Relaxed structures from a DFT study of interstitial Ta in YAl3N4 (Cm)

They can include metastable forms and reference structures, such as a clean host or a free molecule. Learned potentials proposed many of the starting structures, and made any amorphous part.

A periodic cell (Al27N36TaY9, charge +3), relaxed in r2SCAN:
73
Lattice="0 -9.8123 0 9.1326 0 5.0285 -8.6343 -4.9061 5.0669" pbc="T T T"
Y 0.163 -3.267 0.146
Y 0.202 -6.751 0.163
N -0.833 -8.559 0.897
N 0.075 -4.974 1.333
N 0.23 -1.405 1.397
Al 0.327 -9.422 2.078
Al 1.794 -4.938 2.066
Al 2.031 -1.661 2.09
Ta 2.626 -8.222 2.196
Al -1.715 -8.084 2.495
Al -1.333 -4.899 2.516
Al -1.344 -1.646 2.469
N 4.497 -8.137 3.218
N -1.021 -9.695 3.417
N 4.736 -1.692 3.431
N -1.176 -6.583 3.451
N 4.934 -4.875 3.527
N -1.199 -3.226 3.457
N -4.687 -13.043 3.925
N 1.322 -11.372 3.942
N 1.265 -4.9 3.909
N -4.573 -9.822 4.039
N 7.164 -6.574 3.998
N -4.644 -6.518 3.968
N 1.519 -8.138 4.128
N 7.372 -3.166 4.063
Al -5.572 -11.417 4.356
Al -5.532 -4.894 4.418
Al 0.432 -3.225 4.441
Al -5.473 -8.17 4.471
Al 0.475 -6.561 4.48
Al 6.255 -1.718 4.549
Al 0.565 -9.729 4.676
Al 6.477 -4.809 4.656
Al 6.728 -8.24 4.906
Y 3.242 -4.854 4.936
Y -2.774 -12.999 5.044
Y 3.233 -11.399 5.041
Y -2.575 -9.813 5.092
Y -2.729 -6.541 5.062
Y 3.498 -8.134 5.21
N -6.174 -11.496 6.236
N -2.439 -4.855 6.262
N 3.411 -3.252 6.326
N -2.3 -11.437 6.414
N -2.502 -8.174 6.436
N 3.362 -6.382 6.371
N -5.685 -5.002 6.356
N 6.058 -11.405 6.547
N 3.339 -9.838 6.462
N -5.823 -8.242 6.534
N 0.24 -3.248 6.461
N 0.158 -9.737 6.569
N 5.755 -8.122 6.616
N 0.149 -6.502 6.55
N 6.073 -4.863 6.592
Al -0.753 -4.831 6.891
Al 5.065 -3.254 7.131
Al -0.607 -11.442 7.158
Al 5 -9.844 7.216
Al -0.809 -8.116 7.212
Al 4.995 -6.406 7.183
Al 1.952 -3.251 7.447
Al 1.859 -9.753 7.53
Al -3.982 -8.23 7.53
Al 1.925 -6.515 7.45
Al -3.397 -4.91 7.803
Al -3.161 -11.452 7.99
N 1.897 -11.421 8.422
N 2.005 -4.853 8.449
N 2.019 -8.115 8.512
N -1.765 -14.706 8.843
Y 0.252 -5.278 9.594

A periodic cell (Al27N36TaY9, charge +1), relaxed in r2SCAN:
73
Lattice="0 -9.8123 0 9.1326 0 5.0285 -8.6343 -4.9061 5.0669" pbc="T T T"
Y 0.016 -9.754 0.042
Y 0.018 -3.357 0.037
N 0.185 -1.651 1.296
N 0.329 -8.046 1.46
N 0.327 -5.061 1.456
Al 2.324 -8.275 1.686
Al 2.325 -4.833 1.684
Al 1.897 -1.649 2.044
Al -1.345 -1.653 2.41
Al -1.37 -8.222 2.478
Al -1.369 -4.898 2.479
Ta 0.951 -6.55 2.842
N -1.217 -9.86 3.397
N 4.738 -8.216 3.366
N 4.734 -4.907 3.368
N -1.218 -3.259 3.398
N 4.759 -1.654 3.428
N -1.22 -6.562 3.492
N -4.591 -9.794 3.835
N -4.708 -6.551 3.765
N -4.59 -3.313 3.834
N 1.284 -1.65 3.942
N 7.196 -9.791 4.024
N 7.199 -6.557 3.963
N 7.195 -3.328 4.024
Al -5.462 -11.461 4.209
Al -5.503 -8.182 4.307
Al -5.505 -4.925 4.308
N 0.834 -8.037 4.445
N 0.828 -5.075 4.447
Al 6.299 -8.175 4.477
Al 6.296 -4.941 4.478
Al 6.35 -1.652 4.494
Al 0.31 -9.824 4.572
Al 0.308 -3.287 4.574
Y 3.024 -8.15 4.824
Y 3.021 -4.96 4.824
Y -2.712 -9.82 5.027
Y -2.888 -6.561 4.998
Y -2.712 -3.297 5.027
Y 3.235 -1.65 5.024
Al 0.036 -6.559 5.182
N -5.684 -11.461 6.157
N 3.294 -6.557 6.248
N 3.338 -9.739 6.274
N 3.339 -3.373 6.276
N -2.557 -11.464 6.361
N -2.492 -8.159 6.354
N -5.638 -8.07 6.36
N -5.641 -5.039 6.361
N -2.493 -4.962 6.352
N 6.067 -8.172 6.465
N 6.07 -4.942 6.467
N 6.006 -1.651 6.454
N 0.053 -13.054 6.59
N 0.051 -9.869 6.585
Al 5.056 -9.782 7.016
N 0.027 -6.556 7
Al 5.018 -6.555 6.975
Al 5.056 -3.331 7.016
Al -0.894 -11.462 7.162
Al -0.88 -8.243 7.26
Al -0.881 -4.871 7.259
Al 1.859 -9.807 7.403
Al 1.86 -3.307 7.405
Al -4.01 -11.467 7.498
Al -3.915 -8.161 7.513
Al 1.91 -6.557 7.537
Al -3.915 -4.961 7.512
N 2.036 -11.46 8.328
N 1.972 -8.231 8.486
N 1.969 -4.882 8.489
Y 0.572 -11.46 9.94

A periodic cell (Al27N36TaY9, charge +1, atomic moments summing to 1.3 μB), relaxed in r2SCAN:
73
Lattice="0 -9.8123 0 9.1326 0 5.0285 -8.6343 -4.9061 5.0669" pbc="T T T"
Y -0.004 -9.761 0.004
Y 0.003 -3.354 0.004
N 0.17 -1.651 1.287
N 0.349 -8.108 1.442
N 0.347 -5.005 1.443
Al 2.265 -8.322 1.614
Al 2.273 -4.792 1.651
Al 1.875 -1.652 2.041
Al -1.341 -1.652 2.409
Al -1.336 -8.234 2.457
Al -1.339 -4.881 2.458
Ta 0.996 -6.55 2.809
N -1.214 -9.856 3.399
N 4.706 -8.219 3.35
N -1.15 -6.559 3.428
N 4.713 -4.9 3.352
N -1.217 -3.259 3.401
N 4.737 -1.655 3.426
N -4.654 -6.553 3.787
N -4.607 -9.806 3.865
N 7.148 -6.556 3.946
N -4.609 -3.304 3.86
N 1.28 -1.649 3.943
N 7.165 -9.797 4.006
N 7.17 -3.316 4.007
Al -5.486 -11.462 4.258
Al -5.488 -8.166 4.321
Al -5.49 -4.945 4.318
N 0.901 -8.062 4.444
Al 6.28 -8.185 4.466
N 0.88 -5.049 4.459
Al 6.282 -4.927 4.468
Al 6.326 -1.651 4.491
Al 0.32 -9.827 4.566
Al 0.314 -3.282 4.571
Y 3.057 -8.157 4.87
Y 3.044 -4.952 4.853
Y -2.712 -9.821 5.023
Y -2.798 -6.558 4.955
Y -2.717 -3.296 5.022
Y 3.227 -1.65 5.029
Al 0.146 -6.559 5.179
N -5.706 -11.468 6.248
N 3.335 -9.756 6.304
N -2.506 -8.153 6.34
N 3.311 -6.55 6.277
N -2.51 -4.965 6.341
N 3.332 -3.358 6.301
N -2.561 -11.465 6.351
N -5.645 -8.056 6.359
N -5.648 -5.059 6.362
N 6.069 -8.181 6.466
N 6.071 -4.931 6.468
N 6.002 -1.65 6.463
N 0.047 -13.055 6.596
N 0.048 -9.867 6.589
Al 5.055 -9.795 7.037
N 0.021 -6.557 6.987
Al 5.04 -6.554 6.984
Al 5.051 -3.319 7.034
Al -0.901 -11.461 7.159
Al -0.898 -8.242 7.249
Al -0.899 -4.872 7.247
Al 1.853 -9.81 7.432
Al 1.853 -3.305 7.433
Al -3.992 -11.465 7.501
Al -3.934 -8.15 7.494
Al 1.914 -6.557 7.543
Al -3.938 -4.971 7.495
N 2.007 -11.46 8.384
N 1.992 -8.216 8.487
N 1.988 -4.898 8.49
Y 0.497 -11.463 9.964

A periodic cell (Al27N36TaY9, charge -1), relaxed in r2SCAN:
73
Lattice="0 -9.8123 0 9.1326 0 5.0285 -8.6343 -4.9061 5.0669" pbc="T T T"
N -0.257 -7.973 1.362
N 0.26 -4.906 1.367
N 0.274 -1.497 1.378
N 2.838 -3.256 2.276
N 3.068 -9.892 2.369
Al 1.208 -7.772 2.412
N 2.853 -6.584 2.407
Al 1.813 -4.863 2.373
Al 1.847 -1.604 2.361
Al -1.286 -11.382 2.46
Al -1.294 -4.909 2.468
Al -1.572 -8.12 2.585
Al 4.724 -3.278 2.645
Al 4.877 -6.522 2.755
Al -5.449 -8.209 3.439
N -1.197 -3.229 3.352
N -1.393 -9.799 3.509
N 5.072 -8.184 3.589
N -4.694 -6.547 3.612
N -1.448 -6.457 3.591
N 5.006 -4.88 3.581
N 5.08 -1.693 3.6
N -4.668 -9.855 3.652
N -4.474 -3.28 3.733
Al -5.569 -11.548 3.902
Al -5.583 -4.872 3.904
N 1.125 -11.371 4.127
N 1.081 -4.909 4.144
N 0.91 -8.108 4.168
Al 6.578 -4.878 4.53
Al 0.32 -3.224 4.503
Al 0.183 -9.79 4.57
Y 3.132 -8.203 4.641
Al 6.617 -8.162 4.611
Al 6.636 -1.645 4.558
Al 0.133 -6.469 4.672
Y 3.265 -1.63 4.831
Y 3.215 -4.925 4.856
Y -8.366 -11.381 4.964
Y -8.242 -14.532 5.128
Y -2.945 -9.851 5.081
Y -8.317 -8.103 5.096
Y -2.59 -3.351 5.068
Y -3.039 -6.517 5.152
N 3.361 -6.633 6.139
Ta -5.385 -13.282 6.217
N 3.371 -9.755 6.153
N 3.455 -3.275 6.218
N -2.596 -11.486 6.406
N -2.608 -8.198 6.399
N 6.155 -4.908 6.432
N 0.006 -3.244 6.435
N 6.164 -1.634 6.444
N -0.033 -9.799 6.492
N 6.005 -8.177 6.497
N -2.387 -4.968 6.458
N 0.022 -6.574 6.56
Al 5.123 -9.866 6.868
Al 5.108 -6.501 6.857
Al 5.204 -3.272 6.94
Al -0.849 -11.442 7.14
Al 1.77 -9.827 7.17
Al -0.885 -8.176 7.158
Al 1.799 -6.561 7.212
Al -0.708 -4.913 7.224
Al 1.806 -3.266 7.164
Al -3.58 -4.954 7.832
N 1.924 -11.448 8.058
N 1.877 -4.907 8.072
N 1.916 -8.212 8.189
N -1.23 -11.422 9.022
N -1.137 -8.185 9.083
N -1.153 -4.891 9.109

A periodic cell (Al27N36TaY9, charge -1, atomic moments summing to 1.2 μB), relaxed in r2SCAN:
73
Lattice="0 -9.8123 0 9.1326 0 5.0285 -8.6343 -4.9061 5.0669" pbc="T T T"
N -0.258 -7.928 1.356
N 0.236 -4.858 1.381
N 0.257 -1.495 1.399
N 2.812 -6.561 2.282
N 2.838 -3.25 2.302
Al 1.229 -7.743 2.396
Al 1.795 -4.84 2.376
Al 1.83 -1.617 2.382
Al -1.286 -11.387 2.491
N 3.11 -9.966 2.53
Al -1.314 -4.89 2.49
Al -1.562 -8.096 2.586
Al 4.792 -6.553 2.651
Al 4.728 -3.285 2.655
Al 5.114 -0.046 2.826
Al -5.435 -8.238 3.376
N -1.251 -3.225 3.411
N -1.382 -9.776 3.499
N -4.639 -9.876 3.643
N 5.08 -8.154 3.602
N -4.666 -6.6 3.564
N -1.457 -6.446 3.602
N 4.993 -4.915 3.552
N 5.105 -1.715 3.631
Al -5.509 -11.519 3.701
N -4.545 -3.282 3.735
Al -5.576 -4.969 3.882
N 1.102 -11.379 4.147
N 0.92 -8.09 4.156
N 1.081 -4.9 4.15
Al 6.564 -4.888 4.507
Al 0.292 -3.225 4.534
Al 0.191 -9.776 4.559
Y 3.139 -8.209 4.636
Al 6.632 -8.137 4.606
Al 6.652 -1.661 4.578
Al 0.13 -6.462 4.671
Y 3.263 -1.618 4.811
Y 3.223 -4.907 4.852
Y -8.368 -11.345 4.983
Y -8.245 -14.524 5.147
Y -2.911 -9.816 5.083
Y -8.316 -8.077 5.093
Y -2.675 -3.329 5.124
Y -3.066 -6.485 5.166
N 3.356 -6.627 6.119
Ta -5.446 -13.561 6.207
N 3.385 -9.754 6.174
N 3.449 -3.255 6.226
N -2.552 -11.434 6.403
N -2.609 -8.166 6.404
N 6.141 -4.911 6.424
N -0.023 -9.784 6.488
N 6.022 -8.179 6.486
N -2.371 -4.949 6.485
N 0.021 -3.236 6.466
N 6.177 -1.645 6.462
N 0.025 -6.571 6.559
Al 5.166 -9.861 6.841
Al 5.113 -6.52 6.824
Al 5.204 -3.283 6.929
Al -0.844 -11.426 7.143
Al 1.76 -9.816 7.168
Al -0.886 -8.162 7.161
Al 1.798 -6.57 7.197
Al -0.694 -4.909 7.236
Al 1.806 -3.278 7.176
N 1.926 -11.444 8.084
N 1.873 -4.922 8.073
N 1.922 -8.217 8.182
N -1.192 -11.407 9.032
N -1.13 -8.197 9.086
N -1.162 -4.892 9.12

A periodic cell (Al27N36TaY9, charge -3), relaxed in r2SCAN:
73
Lattice="0 -9.8123 0 9.1326 0 5.0285 -8.6343 -4.9061 5.0669" pbc="T T T"
N -0.544 -8.171 1.314
N 0.122 -4.946 1.336
N 0.26 -1.512 1.399
Al 1.86 -5.139 2.133
Al 2.025 -1.604 2.05
Al -1.341 -11.377 2.439
Al 0.94 -8.063 2.364
Al -1.341 -4.921 2.484
Al -1.731 -8.16 2.625
N 3.255 -6.348 2.742
Al 5.22 -6.508 2.903
N -1.213 -3.212 3.376
N 4.898 -1.639 3.444
N 5.018 -8.305 3.534
N -1.434 -9.865 3.582
N -1.439 -6.48 3.581
N 5.089 -4.732 3.571
N -4.697 -9.801 3.717
N -4.733 -6.579 3.739
N -4.522 -3.327 3.804
N 1.306 -11.382 3.963
N 1.11 -4.911 3.991
Al -5.592 -11.472 4.101
Al -5.53 -8.209 4.249
N 0.827 -8.145 4.182
Al -5.504 -4.896 4.281
Al 0.389 -3.239 4.425
Al 6.502 -1.617 4.477
Al 0.21 -9.841 4.591
Y 3.067 -8.116 4.608
Al 0.169 -6.46 4.635
Al 6.584 -4.826 4.603
Al 6.567 -8.24 4.661
Y 3.222 -4.943 4.739
Y 3.288 -1.639 4.966
Y -8.368 -14.605 5.081
Y -2.649 -13.043 5.064
Y -8.322 -11.53 5.056
Y -3.004 -6.478 5.138
Y -2.998 -9.886 5.177
Y -8.436 -8.136 5.151
N 3.305 -9.695 6.131
N 3.307 -6.57 6.119
N 3.446 -3.342 6.225
N -5.297 -5.183 6.303
Ta -5.535 -12.615 6.397
N -2.501 -8.165 6.353
N -2.344 -4.88 6.374
N 0.165 -3.274 6.436
N 6.047 -1.602 6.42
N -2.365 -11.455 6.461
N 0.091 -9.789 6.528
N 5.872 -8.159 6.513
N 6.096 -4.923 6.495
N -5.735 -8.246 6.555
N 0.12 -6.534 6.571
Al 4.97 -9.757 6.955
Al 4.969 -6.541 6.965
Al 5.13 -3.31 7.001
Al -0.808 -8.157 7.147
Al -0.67 -11.451 7.179
Al -0.707 -4.898 7.174
Al 1.864 -9.758 7.294
Al 1.909 -6.566 7.348
Al 1.925 -3.32 7.29
Al -3.743 -4.937 7.55
Al -3.892 -8.169 7.566
N 1.941 -11.435 8.091
N 2.032 -4.939 8.278
N 1.975 -8.19 8.375
N -1.348 -11.449 9.043
N -1.207 -4.929 9.048
N -1.194 -8.116 9.062

A periodic cell (Al27N36TaY9, charge +5), relaxed in r2SCAN:
73
Lattice="0 -9.8123 0 9.1326 0 5.0285 -8.6343 -4.9061 5.0669" pbc="T T T"
Y 0.069 -6.661 0.176
Y 0.069 -3.111 0.176
N -0.258 -4.887 1.242
N 0.084 -1.431 1.547
N 0.085 -8.34 1.553
Al 1.959 -8.052 1.985
Al 1.428 -4.882 2.015
Al 1.958 -1.71 1.984
Al -1.514 -11.46 2.504
Al -1.515 -8.117 2.508
Al -1.514 -4.883 2.572
Al 0.503 -9.786 3.207
N 4.913 -8.173 3.431
N 4.915 -1.592 3.43
N -1.373 -9.79 3.536
N -1.309 -6.535 3.497
N 5.064 -4.882 3.477
N -1.309 -3.23 3.494
N 1.347 -8.127 3.804
N 1.201 -4.879 3.85
N 1.346 -1.629 3.803
N -4.731 -13.031 3.871
N -4.844 -9.787 3.942
N -4.733 -6.543 3.871
Al -5.74 -11.485 4.209
Al -5.74 -8.091 4.21
Al 0.371 -6.543 4.414
Al -5.522 -4.881 4.397
Al 0.371 -3.218 4.413
Al 6.407 -8.316 4.629
Al 6.408 -1.447 4.628
Y 3.253 -4.885 4.789
Al 6.582 -4.882 4.771
Y 3.238 -8.184 4.927
Y 3.241 -1.586 4.925
Y -8.521 -4.883 5.039
Y -2.833 -12.955 5.059
Y -2.836 -6.617 5.06
Ta -1.432 -9.787 5.52
N -6.262 -11.326 6.163
Y -4.495 -9.789 6.186
N -6.262 -8.25 6.164
N 3.356 -6.485 6.203
N 3.355 -3.285 6.202
N -2.478 -11.17 6.266
N 3.371 -9.792 6.34
N -2.481 -8.406 6.263
N -2.532 -4.88 6.288
N 0.163 -6.465 6.434
N 0.163 -3.296 6.432
N 5.986 -11.407 6.526
N 5.987 -8.17 6.528
N -5.772 -4.881 6.492
N 5.968 -4.882 6.573
N 0.121 -9.787 6.718
Al 4.992 -6.505 7.066
Al -0.837 -4.881 7.054
Al 4.991 -3.259 7.066
Al 5.021 -9.789 7.179
Al 1.921 -6.386 7.321
Al 1.92 -3.378 7.32
Al -0.174 -11.555 7.444
Al 1.934 -9.789 7.42
Al -0.17 -8.02 7.445
Al -3.932 -4.882 7.477
Al -2.972 -11.477 8.02
Al -2.971 -8.099 8.018
N 1.696 -11.496 8.272
N 1.697 -8.081 8.273
N 2.029 -4.882 8.408
N -1.372 -11.513 9.027
N -1.37 -8.065 9.026
N -1.297 -4.881 9.013

A periodic cell (Al27N36TaY9, charge -2, atomic moments summing to 0.5 μB), relaxed in r2SCAN:
73
Lattice="0 -9.8123 0 9.1326 0 5.0285 -8.6343 -4.9061 5.0669" pbc="T T T"
N -0.455 -8.149 1.339
N 0.161 -4.97 1.353
N 0.248 -1.526 1.386
Al 2.01 -1.606 2.049
Al 1.875 -5.015 2.158
Al -1.342 -11.384 2.439
Al 0.999 -8.066 2.404
Al -1.329 -4.925 2.488
Al -1.694 -8.161 2.607
N 3.192 -6.342 2.665
Al 5.195 -6.505 2.872
N -1.204 -3.217 3.374
N 4.877 -1.631 3.437
N 4.989 -8.292 3.516
N -1.407 -9.856 3.561
N -1.413 -6.481 3.575
N 5.062 -4.751 3.568
N -4.681 -9.792 3.715
N -4.702 -6.61 3.727
N -4.552 -3.33 3.849
N 1.307 -11.373 3.955
N 1.131 -4.889 4.002
Al -5.583 -11.437 4.068
Al -5.531 -8.214 4.244
N 0.849 -8.131 4.206
Al -5.478 -4.961 4.264
Al 0.395 -3.227 4.434
Al 6.479 -1.618 4.481
Al 0.221 -9.836 4.591
Al 6.532 -8.243 4.619
Y 3.078 -8.132 4.638
Al 0.182 -6.447 4.65
Al 6.559 -4.825 4.599
Y 3.231 -4.942 4.776
Y -8.377 -11.5 5.029
Y 3.285 -1.645 4.973
Y -8.392 -14.614 5.087
Y -2.637 -13.054 5.067
Y -2.96 -9.873 5.147
Y -8.456 -8.144 5.142
Y -2.971 -6.495 5.134
N 3.312 -9.702 6.143
N 3.314 -6.579 6.136
N 3.445 -3.347 6.248
N -5.348 -5.183 6.262
Ta -5.529 -12.63 6.379
N -2.382 -11.451 6.444
N -2.506 -8.172 6.366
N -2.358 -4.888 6.381
N 0.158 -3.272 6.444
N 6.042 -1.614 6.428
N 0.088 -9.792 6.53
N 5.911 -8.167 6.491
N 6.103 -4.92 6.497
N -5.753 -8.242 6.575
N 0.119 -6.524 6.584
Al 4.99 -9.76 6.948
Al 4.992 -6.557 6.954
Al 5.127 -3.314 7.03
Al -0.687 -11.452 7.167
Al -0.813 -8.158 7.15
Al -0.723 -4.895 7.177
Al 1.86 -9.763 7.295
Al 1.917 -3.323 7.299
Al 1.907 -6.565 7.359
Al -3.78 -4.935 7.525
Al -3.9 -8.171 7.572
N 1.939 -11.443 8.107
N 2.038 -4.936 8.309
N 1.968 -8.193 8.382
N -1.364 -11.447 9.034
N -1.216 -8.119 9.062
N -1.214 -4.93 9.059

A periodic cell (Al27N36TaY9, atomic moments summing to 0.7 μB), relaxed in r2SCAN:
73
Lattice="0 -9.8123 0 9.1326 0 5.0285 -8.6343 -4.9061 5.0669" pbc="T T T"
Y 0.018 -9.748 0.01
N 0.174 -1.651 1.289
N 0.345 -8.107 1.46
N 0.344 -5.002 1.459
Al 2.295 -8.303 1.694
Al 2.297 -4.808 1.693
Al 1.882 -1.651 2.036
Al -1.342 -1.654 2.407
Al -1.335 -8.231 2.472
Al -1.337 -4.887 2.472
Ta 0.981 -6.551 2.815
N -1.228 -9.867 3.407
N 4.745 -8.224 3.362
N 4.745 -4.897 3.364
N -1.228 -3.252 3.408
N 4.751 -1.655 3.423
N -1.185 -6.56 3.461
N -4.596 -9.797 3.837
N -4.674 -6.551 3.769
N -4.595 -3.309 3.836
N 1.28 -1.65 3.945
N 7.181 -9.8 4.016
N 7.185 -6.557 3.97
N 7.183 -3.314 4.013
Al -5.48 -11.46 4.224
Al -5.492 -8.173 4.308
Al -5.493 -4.933 4.31
Al 6.303 -8.18 4.476
N 0.84 -8.066 4.497
N 0.836 -5.05 4.499
Al 6.303 -4.933 4.475
Al 6.342 -1.651 4.491
Al 0.303 -9.829 4.58
Al 0.302 -3.283 4.58
Y 3.022 -8.146 4.813
Y 3.02 -4.963 4.812
Y -2.723 -9.826 5.034
Y -2.837 -6.56 4.971
Y -2.724 -3.291 5.034
Y 3.231 -1.65 5.022
Y -8.616 -8.269 5.072
Al 0.102 -6.56 5.186
N -5.708 -11.463 6.159
N 3.312 -6.554 6.25
N 3.334 -9.745 6.277
N -2.498 -8.154 6.346
N -5.633 -8.061 6.349
N -2.5 -4.965 6.345
N 3.333 -3.366 6.279
N -2.578 -11.465 6.375
N -5.638 -5.052 6.351
N 6.077 -8.18 6.469
N 6.077 -4.933 6.469
N 6.001 -1.65 6.453
N 0.037 -13.047 6.603
N 0.036 -9.878 6.6
Al 5.051 -9.783 7.017
N 0.022 -6.556 7.006
Al 5.035 -6.555 6.972
Al 5.05 -3.328 7.017
Al -0.912 -11.463 7.179
Al -0.888 -8.24 7.252
Al -0.889 -4.873 7.254
Al 1.854 -9.808 7.41
Al 1.854 -3.305 7.413
Al -4.054 -11.467 7.503
Al -3.923 -8.157 7.504
Al 1.917 -6.557 7.523
Al -3.925 -4.964 7.504
N 2.02 -11.46 8.341
N 1.993 -8.219 8.473
N 1.992 -4.894 8.475
Y 0.549 -11.463 9.966

A periodic cell (Al27N36TaY9, charge +2, atomic moments summing to 0.6 μB), relaxed in r2SCAN:
73
Lattice="0 -9.8123 0 9.1326 0 5.0285 -8.6343 -4.9061 5.0669" pbc="T T T"
Y 0.123 -3.124 0.123
Y 0.227 -6.635 0.186
N -0.851 -8.328 1.104
N 0.059 -4.843 1.346
N 0.188 -1.292 1.463
Ta 2.693 -8.224 1.899
Al 1.803 -4.862 2.048
Al 1.989 -1.616 2.061
Al 0.326 -9.163 2.313
Al -1.369 -11.389 2.507
Al -1.374 -4.86 2.516
Al -1.845 -8.019 2.588
N 4.557 -8.16 3.158
N -1.12 -9.681 3.502
N -1.29 -6.506 3.518
N 4.925 -4.882 3.515
N -1.234 -3.192 3.472
N 4.886 -1.65 3.465
N -4.672 -13.044 3.935
N 1.298 -8.272 3.862
N -4.657 -6.547 3.879
N 1.251 -4.922 3.897
N 1.319 -11.398 3.952
N -4.635 -9.812 3.961
N 7.172 -6.57 4.003
Al -5.599 -11.412 4.333
Al -5.533 -4.921 4.317
Al -5.505 -8.167 4.438
Al 0.39 -6.564 4.44
Al 0.415 -3.245 4.438
Al 6.471 -4.814 4.645
Al 6.41 -1.69 4.59
Al 0.477 -9.838 4.729
Y 3.231 -4.86 4.921
Y 3.303 -8.177 4.988
Al 6.786 -8.195 4.994
Y 3.285 -1.609 4.977
Y -2.757 -13.036 5.114
Y -2.699 -9.836 5.112
Y -2.829 -6.492 5.147
N -6.148 -11.323 6.193
N 3.309 -6.487 6.245
N -5.682 -5.11 6.228
N -2.302 -4.86 6.347
N 3.455 -3.243 6.3
N -2.264 -11.437 6.416
N 3.294 -9.822 6.355
N -2.507 -8.183 6.417
N 0.271 -3.265 6.442
N 0.17 -6.59 6.463
N 6.057 -11.393 6.551
N 0.157 -9.764 6.591
N -5.802 -8.181 6.551
N 5.699 -8.135 6.593
N 6.041 -4.875 6.569
Al -0.612 -4.895 6.963
Al 4.946 -9.819 7.149
Al 4.931 -6.451 7.098
Al 5.093 -3.241 7.131
Al -0.583 -11.473 7.179
Al -0.813 -8.15 7.192
Al 1.897 -6.581 7.396
Al 1.977 -3.252 7.391
Al 1.868 -9.771 7.508
Al -3.943 -8.194 7.567
Al -3.204 -4.869 7.905
Al -3.142 -11.465 7.989
N 2.046 -4.919 8.272
N 1.885 -11.447 8.378
N 1.994 -8.149 8.504
N -1.537 -14.688 8.959
N -1.269 -8.136 9.104
Y 0.566 -4.898 9.818

A periodic cell (Al27N36TaY9, charge +4, atomic moments summing to 0.7 μB), relaxed in r2SCAN:
73
Lattice="0 -9.8123 0 9.1326 0 5.0285 -8.6343 -4.9061 5.0669" pbc="T T T"
Y 0.073 -3.124 0.148
Y 0.072 -6.649 0.152
N -0.237 -4.887 1.245
N 0.082 -8.338 1.541
N 0.079 -1.437 1.529
Al 1.959 -8.037 1.976
Al 1.496 -4.882 1.973
Al 1.954 -1.725 1.973
Al -1.519 -11.466 2.492
Al -1.521 -8.112 2.496
Al -1.502 -4.883 2.566
Al 0.494 -9.782 3.165
N -1.383 -9.79 3.49
N 4.894 -8.188 3.455
N -1.318 -6.536 3.497
N 5.064 -4.883 3.482
N -1.319 -3.23 3.494
N 4.897 -1.577 3.454
N 1.336 -8.123 3.792
N 1.204 -4.878 3.822
N 1.331 -1.63 3.789
N -4.73 -13.029 3.877
N -4.833 -9.786 3.935
N -4.73 -6.544 3.879
N 7.237 -6.616 3.996
N 7.238 -3.15 3.995
Al -5.737 -11.474 4.232
Al -5.737 -8.1 4.234
Al 0.369 -6.532 4.401
Al -5.521 -4.881 4.394
Al 0.367 -3.227 4.4
Al 6.398 -8.318 4.642
Al 6.399 -1.446 4.643
Y 3.244 -4.885 4.779
Al 6.573 -4.883 4.779
Y 3.215 -8.186 4.939
Y 3.215 -1.581 4.935
Y -8.52 -4.886 5.028
Y -2.835 -12.947 5.078
Y -2.836 -6.625 5.081
Ta -1.402 -9.788 5.475
N -6.256 -11.327 6.152
Y -4.331 -9.789 6.159
N -6.255 -8.249 6.155
N 3.35 -6.479 6.205
N 3.349 -3.288 6.202
N -2.302 -11.252 6.348
N 3.355 -9.792 6.347
N -2.304 -8.324 6.346
N -2.542 -4.88 6.3
N 0.169 -6.452 6.426
N 0.169 -3.309 6.426
N 5.974 -11.406 6.531
N 5.974 -8.17 6.533
N -5.778 -4.881 6.495
N 5.966 -4.882 6.583
N 0.131 -9.787 6.734
Al -0.835 -4.881 7.049
Al 4.983 -6.503 7.074
Al 4.983 -3.26 7.072
Al 5.007 -9.789 7.183
Al 1.908 -6.404 7.328
Al 1.908 -3.362 7.327
Al -0.295 -11.553 7.383
Al 1.904 -9.789 7.431
Al -0.296 -8.022 7.381
Al -3.947 -4.883 7.488
Al -2.993 -11.494 8.036
Al -2.993 -8.084 8.036
N 1.704 -11.501 8.278
N 1.706 -8.077 8.276
N 2.032 -4.882 8.402
N -1.304 -4.881 9.016

A periodic cell (Al27N36TaY9, charge -1), relaxed in r2SCAN:
73
Lattice="0 -9.8123 0 9.1326 0 5.0285 -8.6343 -4.9061 5.0669" pbc="T T T"
N 0.114 -8.149 1.42
N 0.037 -4.923 1.391
N 0.112 -1.649 1.418
N 2.619 -6.528 1.476
N 2.601 -3.28 1.472
Al 1.757 -4.911 2.123
Al 1.852 -8.145 2.17
Al 1.85 -1.651 2.171
N -3.105 -11.274 2.365
N -3.1 -8.356 2.367
Al -4.059 -6.587 2.428
N -3.113 -4.902 2.35
Al -4.072 -3.224 2.417
Al -1.156 -11.423 2.741
Al -1.255 -4.912 2.713
Al -1.144 -8.2 2.752
N 4.588 -8.139 2.975
N 4.587 -1.667 2.963
N 4.553 -4.904 3.09
N -0.96 -6.557 3.649
N -0.943 -3.258 3.625
N -0.853 -9.814 3.655
Al 6.258 -7.982 3.794
Al 6.264 -1.768 3.792
N 1.536 -4.905 4.04
N 1.578 -8.164 4.058
N 1.585 -1.634 4.058
N -4.777 -13.025 4.203
N -4.764 -6.598 4.216
N -4.969 -9.811 4.298
Al 0.668 -6.537 4.547
Al -5.536 -4.906 4.506
Al 0.673 -3.266 4.542
Al 0.719 -9.807 4.593
Al -5.759 -8.157 4.646
Al -5.762 -11.466 4.651
Y -2.745 -9.818 4.743
Y -2.667 -6.587 5.022
Y -2.67 -3.271 4.971
Y 3.637 -8.263 5.082
Y 8.816 -6.554 5.072
Y 3.54 -4.913 5.07
Y 8.852 -3.263 5.094
Y 3.644 -1.55 5.078
Y -8.336 -4.899 5.167
Ta 6.567 -9.783 5.644
N -2.529 -11.344 6.254
N -2.51 -8.338 6.323
N 3.513 -6.603 6.433
N -5.992 -4.901 6.448
N -2.436 -4.913 6.363
N 3.502 -3.214 6.419
N 0.218 -9.805 6.482
N 3.219 -9.818 6.545
N 0.269 -6.517 6.466
N 0.265 -3.275 6.461
Al -0.683 -11.472 6.873
Al -0.646 -8.131 6.906
Al -0.665 -4.893 7.006
Al -4.241 -11.425 7.19
Al -4.266 -8.2 7.202
Al -4.166 -4.899 7.224
Al 1.968 -6.568 7.502
Al 1.963 -3.24 7.501
Al 1.778 -9.818 7.634
Al 4.722 -9.816 7.579
Al -2.269 -9.759 8.037
N 2.066 -4.906 8.387
N 1.811 -11.497 8.596
N -1.412 -11.323 8.596
N -1.384 -8.226 8.636
N 1.816 -8.13 8.587
N -1.234 -4.875 8.882
